Relaxed point defects in UO5KTl3 (Cm)

Each is one defect in a periodic cell, named by the atoms that it adds and removes. Nearby atoms may have rearranged, and its site needn't be the most stable one. Unless it was free, the lattice is the bulk crystal's, which may come from another functional.

N in place of one O atom (K5NO24Tl15U5, charge +1), loosely relaxed in r2SCAN:
50
Lattice="-6.758 -6.6308 0.0004 6.7539 -4.4206 -6.5821 6.7621 -4.4206 6.5814" pbc="T T T"
K 2.604 -8.82 -5.17
O 6.61 -4.404 -4.536
Tl -1.359 -8.91 -3.933
Tl 5.392 -6.588 -3.881
Tl 1.405 -6.603 -2.583
Tl 1.399 -10.954 -2.534
Tl 8.211 -8.838 -2.531
O 6.924 -11.027 -2.131
O 7.029 -6.569 -2.102
O 0.147 -4.474 -2.092
O 0.064 -8.71 -1.983
Tl 4.034 -13.258 -1.429
Tl -2.934 -6.584 -1.41
Tl 3.913 -4.32 -1.411
Tl 4.259 -8.826 -1.186
O -2.277 -8.739 -0.256
O 4.8 -11.091 -0.182
O 6.693 -8.819 -0.181
O 11.512 -8.783 -0.222
O 6.838 -13.256 -0.092
O 4.895 -6.406 -0.134
O -1.957 -4.576 -0.1
O -0.084 -2.197 -0.103
U 6.791 -11.053 -0.038
U -0.271 -8.69 0.023
O 0.294 -6.627 0.031
U 6.859 -6.592 -0.004
U 0.013 -4.411 0.01
O 8.762 -11.017 0.085
N 0.245 -10.862 0.137
O -4.807 -6.634 0.121
O 8.811 -6.65 0.144
O 1.987 -4.324 0.118
O 1.398 -10.036 0.236
K 2.694 -6.533 1.418
K 9.425 -8.863 1.454
K 2.555 -2.156 1.541
K 2.969 -11.299 1.71
O 6.656 -11.029 2.044
O -0.431 -8.588 2.024
O 6.703 -6.76 2.072
O -0.076 -4.365 2.093
Tl 5.385 -4.508 2.592
Tl 5.359 -8.838 2.656
Tl -1.497 -6.417 2.757
Tl 1.309 -8.797 3.893
Tl 8.127 -6.666 4.067
O 0.191 -11.025 4.426
Tl 4.088 -6.637 5.233
U -0.015 -11.033 6.53

N in place of one O atom (K5NO24Tl15U5, charge +3), loosely relaxed in r2SCAN:
50
Lattice="-6.758 -6.6308 0.0004 6.7539 -4.4206 -6.5821 6.7621 -4.4206 6.5814" pbc="T T T"
K 2.631 -8.804 -5.165
O 0.042 -10.982 -4.508
Tl 5.345 -6.477 -3.94
Tl -1.307 -9.08 -3.738
Tl 5.247 -10.668 -3.629
Tl 1.277 -6.56 -2.726
Tl 1.567 -11.053 -2.592
Tl 8.168 -8.714 -2.586
O 7.188 -11.056 -2.273
O 0.18 -4.424 -2.074
O 6.835 -6.28 -1.964
O 0.24 -8.882 -1.764
Tl 4.124 -13.386 -1.565
Tl -2.911 -6.423 -1.507
Tl 3.838 -4.56 -1.353
Tl 4.159 -8.722 -1.091
O -2.333 -8.784 -0.571
O 4.876 -11.135 -0.549
O 6.659 -8.848 -0.376
O 6.918 -13.262 -0.288
U 6.827 -11.068 -0.17
O -1.991 -4.325 -0.176
O 11.596 -8.807 -0.112
O 0.075 -2.141 -0.087
U 6.859 -6.663 0.035
O -4.733 -6.592 0.04
O 0.082 -6.579 0.048
O 8.815 -6.614 -0.012
U -0.005 -4.327 0.012
O 8.777 -10.968 0.148
U -0.443 -8.598 0.058
O 4.883 -6.484 0.121
O 1.969 -4.387 0.177
N 0.161 -10.854 0.506
O 1.186 -10.172 0.822
K 2.704 -2.148 1.426
K 3.35 -11.42 1.536
K 9.413 -8.765 1.457
K 2.532 -6.562 1.548
O 6.454 -11.05 1.889
O -0.947 -8.537 1.916
O 6.931 -6.958 2.049
O -0.141 -4.216 2.082
Tl 5.359 -8.791 2.696
Tl 5.41 -4.777 2.702
Tl 1.259 -8.931 3.836
Tl 8.294 -6.652 4.139
O 0.169 -11.12 4.385
Tl 3.987 -6.584 5.257
U 0.063 -11.021 6.533

N in place of one O atom (K5NO24Tl15U5, atomic moments summing to 0.7 μB), loosely relaxed in r2SCAN:
50
Lattice="-6.758 -6.6308 0.0004 6.7539 -4.4206 -6.5821 6.7621 -4.4206 6.5814" pbc="T T T"
K 2.61 -8.87 -5.111
O 6.645 -4.427 -4.487
Tl -1.415 -8.822 -3.942
Tl 5.337 -6.651 -3.946
Tl 8.176 -8.866 -2.579
Tl 1.421 -6.596 -2.57
Tl 1.277 -11.056 -2.459
O 6.925 -11.06 -2.11
O 0.164 -8.748 -2.139
O 6.911 -6.728 -2.138
O 0.174 -4.412 -2.106
Tl 4.034 -13.254 -1.365
Tl 3.993 -8.896 -1.378
Tl -2.76 -6.59 -1.382
Tl 4.086 -4.405 -1.36
O -1.992 -8.715 -0.154
O 4.769 -6.756 -0.154
O 4.772 -11.041 -0.143
O 11.521 -8.836 -0.139
O -1.97 -4.459 -0.137
N 6.659 -4.42 -0.123
O 6.764 -13.271 -0.018
U 6.774 -11.065 -0.01
O 6.853 -8.884 -0.028
U -0.004 -8.763 -0.029
U 6.754 -6.714 -0.03
O 0.124 -6.597 -0.021
U 0.026 -4.405 -0.009
O 0.015 -2.195 -0.034
O 8.753 -11.092 0.12
O 1.97 -8.879 0.107
O -4.79 -6.621 0.093
O 8.729 -6.605 0.091
O 2.006 -4.376 0.125
K 9.359 -8.844 1.43
K 2.62 -6.632 1.421
K 2.644 -11.062 1.488
K 2.611 -2.164 1.468
O 6.652 -11.04 2.074
O -0.131 -8.802 2.073
O 6.65 -6.671 2.072
O -0.103 -4.424 2.072
Tl 5.349 -8.846 2.648
Tl -1.416 -6.624 2.648
Tl 5.384 -4.424 2.573
Tl 1.381 -8.836 4.001
Tl 8.149 -6.628 4.027
O 0.147 -11.046 4.46
Tl 4.053 -6.64 5.234
U 6.755 -4.418 6.569

N in place of one O atom (K5NO24Tl15U5, charge +2, atomic moments summing to 0.7 μB), loosely relaxed in r2SCAN:
50
Lattice="-6.758 -6.6308 0.0004 6.7539 -4.4206 -6.5821 6.7621 -4.4206 6.5814" pbc="T T T"
K 2.607 -8.862 -5.157
O 0.065 -10.976 -4.511
Tl 5.365 -6.524 -3.992
Tl -1.323 -9.09 -3.745
Tl 5.273 -10.736 -3.649
Tl 1.265 -6.549 -2.764
Tl 1.564 -11.075 -2.552
Tl 8.184 -8.728 -2.565
O 7.172 -11.034 -2.207
O 0.146 -4.405 -2.085
O 6.845 -6.366 -2.013
O 0.27 -8.855 -1.865
Tl 4.116 -13.381 -1.523
Tl -2.876 -6.471 -1.508
Tl 3.845 -4.537 -1.397
Tl 4.182 -8.702 -1.133
O -2.269 -8.804 -0.572
O 4.852 -11.109 -0.521
O 6.654 -8.829 -0.31
O 6.915 -13.249 -0.223
U 6.796 -11.055 -0.116
O 11.565 -8.757 -0.067
O -1.978 -4.449 -0.123
U -0.347 -8.643 0.018
O -4.738 -6.628 0.005
O 0.16 -6.604 0.009
U 6.851 -6.627 0.019
O 8.815 -6.629 0.006
U 0.001 -4.362 0.012
O -0.019 -2.164 -0.026
O 4.865 -6.441 0.068
O 1.975 -4.36 0.149
O 8.731 -10.967 0.261
N 0.258 -10.842 0.376
O 1.303 -10.101 0.681
K 2.748 -2.143 1.407
K 9.395 -8.74 1.491
K 2.538 -6.557 1.527
K 3.318 -11.409 1.552
O 6.371 -11.038 1.936
O -0.834 -8.587 1.907
O 6.861 -6.859 2.04
O -0.107 -4.307 2.093
Tl 5.317 -8.735 2.697
Tl 5.292 -4.664 2.682
Tl 1.271 -8.93 3.863
Tl 8.232 -6.615 4.11
O 0.107 -11.105 4.432
Tl 3.99 -6.59 5.347
U 0.046 -11.02 6.542
